Relaxed crystal structures

LaSc4S6 (Cmcm), relaxed in r2SCAN:
{"group": "Cmcm", "cell": {"a": 3.759, "b": 12.199, "c": 19.07}, "sites": [["La", "4c", 0, 0.1561, 0.25], ["Sc", "8f", 0, 0.0947, 0.6232], ["Sc", "8f", 0, 0.3589, 0.5393], ["S", "4a", 0, 0, 0], ["S", "4c", 0, 0.8313, 0.25], ["S", "8f", 0, 0.2683, 0.0863], ["S", "8f", 0, 0.4586, 0.6586]]}

NaLaHf2S6 (C2/m), relaxed in r2SCAN:
{"group": "C2/m", "cell": {"a": 6.761, "b": 11.523, "c": 7.131, "beta": 109.1}, "sites": [["La", "2a", 0, 0, 0], ["Hf", "4g", 0, 0.3326, 0], ["Na", "2d", 0, 0.5, 0.5], ["S", "4i", 0.7057, 0, 0.2131], ["S", "8j", 0.2614, 0.1827, 0.2134]]}

NaLa6Hf10Se6S20 (C2/m), relaxed in r2SCAN:
{"group": "C2/m", "cell": {"a": 6.173, "b": 17.961, "c": 18.461, "beta": 89.58}, "sites": [["La", "4i", 0.268, 0, 0.1003], ["La", "8j", 0.237, 0.3322, 0.1019], ["Se", "4i", 0.755, 0, 0.0654], ["Se", "8j", 0.7458, 0.3341, 0.0633], ["S", "4i", 0.0056, 0, 0.2327], ["S", "8j", 0.0019, 0.2025, 0.2298], ["S", "8j", -0.0007, 0.4011, 0.2285], ["Hf", "4i", 0.3414, 0, 0.3149], ["Hf", "8j", 0.3271, 0.1999, 0.3145], ["Hf", "8j", 0.334, 0.3993, 0.3123], ["S", "4i", 0.6713, 0, 0.3937], ["S", "8j", 0.6638, 0.1995, 0.3915], ["S", "8j", 0.6663, 0.4004, 0.3936], ["Na", "2c", 0, 0, 0.5]]}

KLa6Hf10Se6S20 (C2/m), relaxed in r2SCAN:
{"group": "C2/m", "cell": {"a": 6.174, "b": 17.956, "c": 19.452, "beta": 89.67}, "sites": [["La", "4i", 0.7258, 0, 0.1006], ["La", "8j", 0.7575, 0.3343, 0.094], ["Se", "4i", 0.243, 0, 0.0583], ["Se", "8j", 0.2518, 0.3328, 0.0621], ["S", "4i", 0.008, 0, 0.2196], ["S", "8j", 0.0101, 0.2016, 0.2194], ["S", "8j", 0.0031, 0.4012, 0.2164], ["Hf", "4i", 0.3339, 0, 0.2982], ["Hf", "8j", 0.3428, 0.2, 0.2991], ["Hf", "8j", 0.336, 0.3993, 0.2961], ["S", "4i", 0.67, 0, 0.3717], ["S", "8j", 0.6758, 0.2, 0.3732], ["S", "8j", 0.6695, 0.3996, 0.3732], ["K", "2c", 0, 0, 0.5]]}

La6InHf10Se6S20 (C2/m), relaxed in r2SCAN:
{"group": "C2/m", "cell": {"a": 6.169, "b": 17.94, "c": 19.126, "beta": 89.64}, "sites": [["La", "4i", 0.726, 0, 0.1023], ["La", "8j", 0.7571, 0.3343, 0.0956], ["Se", "4i", 0.2429, 0, 0.0593], ["Se", "8j", 0.252, 0.3327, 0.0632], ["S", "4i", 0.0097, 0, 0.2229], ["S", "8j", 0.0107, 0.2022, 0.2237], ["S", "8j", 0.0032, 0.4009, 0.2199], ["Hf", "4i", 0.3345, 0, 0.3029], ["Hf", "8j", 0.3439, 0.1995, 0.3049], ["Hf", "8j", 0.3361, 0.3999, 0.3008], ["S", "4i", 0.6726, 0, 0.3784], ["S", "8j", 0.6769, 0.1999, 0.3797], ["S", "8j", 0.6684, 0.4007, 0.38], ["In", "2c", 0, 0, 0.5]]}

TlLa6Hf10Se6S20 (C2/m), relaxed in r2SCAN:
{"group": "C2/m", "cell": {"a": 6.173, "b": 17.954, "c": 19.428, "beta": 89.62}, "sites": [["La", "4i", 0.726, 0, 0.1007], ["La", "8j", 0.7575, 0.3344, 0.094], ["Se", "4i", 0.243, 0, 0.0583], ["Se", "8j", 0.2521, 0.3327, 0.0623], ["S", "4i", 0.0092, 0, 0.2194], ["S", "8j", 0.011, 0.2019, 0.2201], ["S", "8j", 0.0033, 0.4011, 0.2166], ["Hf", "4i", 0.3326, 0, 0.2984], ["Hf", "8j", 0.3449, 0.1996, 0.2998], ["Hf", "8j", 0.336, 0.3999, 0.2962], ["S", "4i", 0.6709, 0, 0.3722], ["S", "8j", 0.677, 0.2, 0.3737], ["S", "8j", 0.669, 0.3999, 0.3737], ["Tl", "2c", 0, 0, 0.5]]}

TlSr2La4Hf10Se6S20 (C2/m), relaxed in r2SCAN:
{"group": "C2/m", "cell": {"a": 6.195, "b": 18.011, "c": 19.609, "beta": 89.68}, "sites": [["Sr", "4i", 0.2594, 0, 0.0934], ["La", "8j", 0.2407, 0.3362, 0.094], ["Se", "4i", 0.7527, 0, 0.0649], ["Se", "8j", 0.7483, 0.3299, 0.0615], ["S", "4i", 0.0013, 0, 0.2245], ["S", "8j", -0.0042, 0.2014, 0.2208], ["S", "8j", -0.0008, 0.3999, 0.2205], ["Hf", "4i", 0.3351, 0, 0.2994], ["Hf", "8j", 0.3278, 0.2003, 0.2998], ["Hf", "8j", 0.3314, 0.3996, 0.2993], ["S", "4i", 0.6664, 0, 0.3748], ["S", "8j", 0.6608, 0.1998, 0.373], ["S", "8j", 0.6645, 0.4005, 0.3742], ["Tl", "2c", 0, 0, 0.5]]}

La6Hf10SnSe6S20 (C2/m), relaxed in r2SCAN:
{"group": "C2/m", "cell": {"a": 6.161, "b": 17.915, "c": 18.495, "beta": 89.68}, "sites": [["La", "4i", 0.7265, 0, 0.1059], ["La", "8j", 0.7572, 0.3341, 0.0991], ["Se", "4i", 0.243, 0, 0.0614], ["Se", "8j", 0.2523, 0.3328, 0.0654], ["S", "4i", 0.0097, 0, 0.2308], ["S", "8j", 0.011, 0.2023, 0.2313], ["S", "8j", 0.0026, 0.4007, 0.2276], ["Hf", "4i", 0.3358, 0, 0.3126], ["Hf", "8j", 0.344, 0.2003, 0.3153], ["Hf", "8j", 0.3358, 0.3989, 0.3106], ["S", "4i", 0.6742, 0, 0.3923], ["S", "8j", 0.6769, 0.1997, 0.3934], ["S", "8j", 0.668, 0.4012, 0.3941], ["Sn", "2c", 0, 0, 0.5]]}

La3InHf5Se3S10 (C2/m), relaxed in r2SCAN:
{"group": "C2/m", "cell": {"a": 6.158, "b": 17.915, "c": 19.239, "beta": 89.6}, "sites": [["La", "4i", 0.7264, 0, 0.1019], ["La", "8j", 0.7576, 0.3344, 0.0953], ["Se", "4i", 0.2427, 0, 0.059], ["Se", "8j", 0.2521, 0.3327, 0.0627], ["S", "4i", 0.0078, 0, 0.222], ["S", "8j", 0.0089, 0.2015, 0.2222], ["S", "8j", 0.0038, 0.4013, 0.219], ["Hf", "4i", 0.3305, 0, 0.3018], ["Hf", "8j", 0.3441, 0.1991, 0.3017], ["Hf", "8j", 0.336, 0.3995, 0.2996], ["S", "4i", 0.6681, 0, 0.3769], ["S", "8j", 0.6754, 0.2001, 0.379], ["S", "8j", 0.67, 0.3997, 0.3785], ["In", "4h", 0, 0.388, 0.5]]}

La3GaHf5Se3S10 (C2/m), relaxed in r2SCAN:
{"group": "C2/m", "cell": {"a": 6.153, "b": 17.908, "c": 18.7, "beta": 89.56}, "sites": [["La", "4i", 0.7262, 0, 0.1049], ["La", "8j", 0.7573, 0.3345, 0.0982], ["Se", "4i", 0.2425, 0, 0.0607], ["Se", "8j", 0.252, 0.3327, 0.0645], ["S", "4i", 0.0073, 0, 0.2285], ["S", "8j", 0.0081, 0.2015, 0.2287], ["S", "8j", 0.0035, 0.4012, 0.2254], ["Hf", "4i", 0.3295, 0, 0.3105], ["Hf", "8j", 0.3432, 0.1991, 0.3105], ["Hf", "8j", 0.3356, 0.3995, 0.3084], ["S", "4i", 0.6669, 0, 0.3882], ["S", "8j", 0.6738, 0.1997, 0.3904], ["S", "8j", 0.6702, 0.3997, 0.3897], ["Ga", "4h", 0, 0.3878, 0.5]]}

La3GaHf5Se3S10 (C2/m), relaxed in PBEsol:
{"group": "C2/m", "cell": {"a": 6.05, "b": 17.606, "c": 18.31, "beta": 89.58}, "sites": [["La", "4i", 0.7252, 0, 0.1065], ["La", "8j", 0.7589, 0.3342, 0.0994], ["Se", "4i", 0.2406, 0, 0.0607], ["Se", "8j", 0.2533, 0.3329, 0.065], ["S", "4i", 0.0114, 0, 0.2284], ["S", "8j", 0.0044, 0.2018, 0.2283], ["S", "8j", 0.0043, 0.4011, 0.2255], ["Hf", "4i", 0.3311, 0, 0.3134], ["Hf", "8j", 0.3403, 0.1992, 0.3127], ["Hf", "8j", 0.3362, 0.3997, 0.3107], ["S", "4i", 0.6667, 0, 0.3945], ["S", "8j", 0.6719, 0.1993, 0.3953], ["S", "8j", 0.6702, 0.3997, 0.3955], ["Ga", "4h", 0, 0.3915, 0.5]]}

SrLa2GaHf5Se3S10 (C2/m), relaxed in r2SCAN:
{"group": "C2/m", "cell": {"a": 6.173, "b": 17.98, "c": 18.858, "beta": 89.88}, "sites": [["Sr", "4i", 0.7379, 0, 0.0995], ["La", "8j", 0.7578, 0.3365, 0.097], ["Se", "4i", 0.2454, 0, 0.0659], ["Se", "8j", 0.2508, 0.3296, 0.0648], ["S", "4i", 0.0011, 0, 0.2331], ["S", "8j", 0.0061, 0.2007, 0.2306], ["S", "8j", 0.0009, 0.4006, 0.2296], ["Hf", "4i", 0.3304, 0, 0.312], ["Hf", "8j", 0.3407, 0.2001, 0.3117], ["Hf", "8j", 0.3354, 0.3989, 0.311], ["S", "4i", 0.6668, 0, 0.3898], ["S", "8j", 0.6725, 0.1997, 0.3913], ["S", "8j", 0.671, 0.3996, 0.3903], ["Ga", "4h", 0, 0.3889, 0.5]]}

La3GaHf5Se3S10 (C2/m), relaxed in r2SCAN:
{"group": "C2/m", "cell": {"a": 6.156, "b": 17.906, "c": 19.684, "beta": 82.14}, "sites": [["La", "4i", 0.6849, 0, 0.1007], ["La", "8j", 0.7177, 0.3342, 0.094], ["Se", "4i", 0.2187, 0, 0.0582], ["Se", "8j", 0.2262, 0.3328, 0.062], ["S", "4i", -0.0815, 0, 0.2192], ["S", "8j", -0.0812, 0.2023, 0.2194], ["S", "8j", -0.0881, 0.4009, 0.216], ["Hf", "4i", 0.212, 0, 0.297], ["Hf", "8j", 0.2187, 0.2002, 0.299], ["Hf", "8j", 0.2117, 0.3987, 0.2947], ["S", "4i", 0.5204, 0, 0.3722], ["S", "8j", 0.5203, 0.1998, 0.3733], ["S", "8j", 0.5105, 0.4013, 0.3744], ["Ga", "4i", -0.1807, 0, 0.4611]]}

La3AlHf5Se3S10 (C2/m), relaxed in r2SCAN:
{"group": "C2/m", "cell": {"a": 6.132, "b": 17.843, "c": 19.381, "beta": 89.61}, "sites": [["La", "4i", 0.7287, 0, 0.1014], ["La", "8j", 0.7571, 0.3335, 0.0953], ["Se", "4i", 0.2428, 0, 0.0593], ["Se", "8j", 0.2524, 0.3332, 0.0619], ["S", "4i", 0.0081, 0, 0.2229], ["S", "8j", 0.0046, 0.2025, 0.2208], ["S", "8j", 0.0007, 0.4009, 0.2173], ["Hf", "4i", 0.3428, 0, 0.2984], ["Hf", "8j", 0.3364, 0.1995, 0.3006], ["Hf", "8j", 0.3304, 0.3978, 0.2974], ["S", "4i", 0.6698, 0, 0.3803], ["S", "8j", 0.6698, 0.2002, 0.376], ["S", "8j", 0.6661, 0.4008, 0.3807], ["Al", "4i", 0.0007, 0, 0.4337]]}

La3GaHf5Se3S10 (C2/m), relaxed in r2SCAN:
{"group": "C2/m", "cell": {"a": 6.159, "b": 17.902, "c": 18.996, "beta": 95.6}, "sites": [["La", "4i", 0.7591, 0, 0.1039], ["La", "8j", 0.7886, 0.3343, 0.0973], ["Se", "4i", 0.2621, 0, 0.0597], ["Se", "8j", 0.2727, 0.3328, 0.0638], ["S", "4i", 0.0831, 0, 0.2252], ["S", "8j", 0.0827, 0.2024, 0.2262], ["S", "8j", 0.073, 0.4015, 0.2226], ["Hf", "4i", 0.4317, 0, 0.3083], ["Hf", "8j", 0.4419, 0.1987, 0.3085], ["Hf", "8j", 0.4332, 0.3998, 0.303], ["S", "4i", 0.7952, 0, 0.3829], ["S", "8j", 0.8006, 0.1997, 0.3853], ["S", "8j", 0.7898, 0.3998, 0.3851], ["Ga", "4h", 0, 0.1063, 0.5]]}

KLa6Hf10Se6S20 (C2/m), relaxed in r2SCAN:
{"group": "C2/m", "cell": {"a": 6.173, "b": 17.957, "c": 19.676, "beta": 95.57}, "sites": [["La", "4i", 0.7587, 0, 0.0997], ["La", "8j", 0.7881, 0.3344, 0.0932], ["Se", "4i", 0.262, 0, 0.058], ["Se", "8j", 0.2724, 0.3327, 0.0618], ["S", "4i", 0.0797, 0, 0.2178], ["S", "8j", 0.0831, 0.2016, 0.2185], ["S", "8j", 0.0748, 0.401, 0.2147], ["Hf", "4i", 0.4304, 0, 0.2952], ["Hf", "8j", 0.443, 0.1996, 0.2974], ["Hf", "8j", 0.433, 0.3999, 0.2943], ["S", "4i", 0.7928, 0, 0.3694], ["S", "8j", 0.7991, 0.2002, 0.3708], ["S", "8j", 0.7918, 0.3999, 0.3706], ["K", "2d", 0, 0.5, 0.5]]}

TlLa3Hf5Se3S10 (C2/m), relaxed in r2SCAN:
{"group": "C2/m", "cell": {"a": 6.165, "b": 17.931, "c": 19.628, "beta": 95.52}, "sites": [["La", "4i", 0.7589, 0, 0.1004], ["La", "8j", 0.7883, 0.3344, 0.0939], ["Se", "4i", 0.262, 0, 0.0579], ["Se", "8j", 0.2724, 0.3328, 0.0618], ["S", "4i", 0.0813, 0, 0.2183], ["S", "8j", 0.0811, 0.202, 0.2186], ["S", "8j", 0.0731, 0.4016, 0.2154], ["Hf", "4i", 0.4303, 0, 0.2979], ["Hf", "8j", 0.4401, 0.1987, 0.2974], ["Hf", "8j", 0.4325, 0.3998, 0.294], ["S", "4i", 0.7931, 0, 0.3708], ["S", "8j", 0.7972, 0.2005, 0.372], ["S", "8j", 0.7902, 0.3997, 0.3723], ["Tl", "4h", 0, 0.1089, 0.5]]}

La3InHf5Se3S10 (C2/m), relaxed in r2SCAN:
{"group": "C2/m", "cell": {"a": 6.162, "b": 17.909, "c": 19.47, "beta": 95.45}, "sites": [["La", "4i", 0.7583, 0, 0.1013], ["La", "8j", 0.7878, 0.3343, 0.0948], ["Se", "4i", 0.2617, 0, 0.0583], ["Se", "8j", 0.2722, 0.3327, 0.0622], ["S", "4i", 0.0808, 0, 0.2198], ["S", "8j", 0.0807, 0.2023, 0.2206], ["S", "8j", 0.0716, 0.4015, 0.2171], ["Hf", "4i", 0.4293, 0, 0.3004], ["Hf", "8j", 0.4392, 0.1987, 0.3005], ["Hf", "8j", 0.4309, 0.3998, 0.296], ["S", "4i", 0.7917, 0, 0.3735], ["S", "8j", 0.7968, 0.2, 0.3756], ["S", "8j", 0.7875, 0.3999, 0.3755], ["In", "4h", 0, 0.1065, 0.5]]}

La3InHf5Se3S10 (Fmm2), relaxed in r2SCAN:
{"group": "Fmm2", "cell": {"a": 38.795, "b": 17.91, "c": 6.159}, "sites": [["La", "8d", 0.1994, 0, 0.7279], ["La", "16e", 0.2026, 0.3342, 0.7596], ["Se", "8d", 0.2208, 0, 0.2402], ["Se", "16e", 0.2189, 0.3328, 0.2547], ["S", "8d", 0.1402, 0, 0.0145], ["S", "16e", 0.1398, 0.2023, 0.0143], ["S", "16e", 0.1415, 0.4015, 0.0061], ["Hf", "8d", 0.0999, 0, 0.339], ["Hf", "16e", 0.0999, 0.1988, 0.3484], ["Hf", "16e", 0.1021, 0.3999, 0.3422], ["S", "8d", 0.0634, 0, 0.6795], ["S", "16e", 0.0624, 0.1999, 0.6838], ["S", "16e", 0.0623, 0.3999, 0.6745], ["In", "8c", 0, 0.3938, 0.3495]]}
